Relaxed crystal structures

Ti3AlC (P4/mbm), no spin, relaxed in r2SCAN:
{"group": "P4/mbm", "cell": {"a": 5.886, "c": 4.175}, "sites": [["C", "2a", 0, 0, 0], ["Ti", "2b", 0, 0, 0.5], ["Ti", "4g", 0.236, 0.736, 0], ["Al", "2c", 0, 0.5, 0.5]]}

Ti5Re4Al (R-3m), relaxed in r2SCAN:
{"group": "R-3m", "cell": {"a": 4.394, "c": 27.117}, "sites": [["Al", "3a", 0, 0, 0], ["Ti", "6c", 0, 0, 0.1019], ["Re", "6c", 0, 0, 0.2005], ["Ti", "6c", 0, 0, 0.2972], ["Re", "6c", 0, 0, 0.3975], ["Ti", "3b", 0, 0, 0.5]]}

Ti5Re4Al (P4/m), relaxed in r2SCAN:
{"group": "P4/m", "cell": {"a": 6.955, "c": 3.142}, "sites": [["Al", "1a", 0, 0, 0], ["Re", "4j", 0.3921, 0.1986, 0], ["Ti", "1d", 0.5, 0.5, 0.5], ["Ti", "4k", 0.1045, 0.3134, 0.5]]}

Ti2NbAl5 (P4/mmm), relaxed in r2SCAN:
{"group": "P4/mmm", "cell": {"a": 3.897, "c": 8.37}, "sites": [["Nb", "1a", 0, 0, 0], ["Al", "1c", 0.5, 0.5, 0], ["Al", "4i", 0, 0.5, 0.2542], ["Ti", "1b", 0, 0, 0.5], ["Ti", "1d", 0.5, 0.5, 0.5]]}
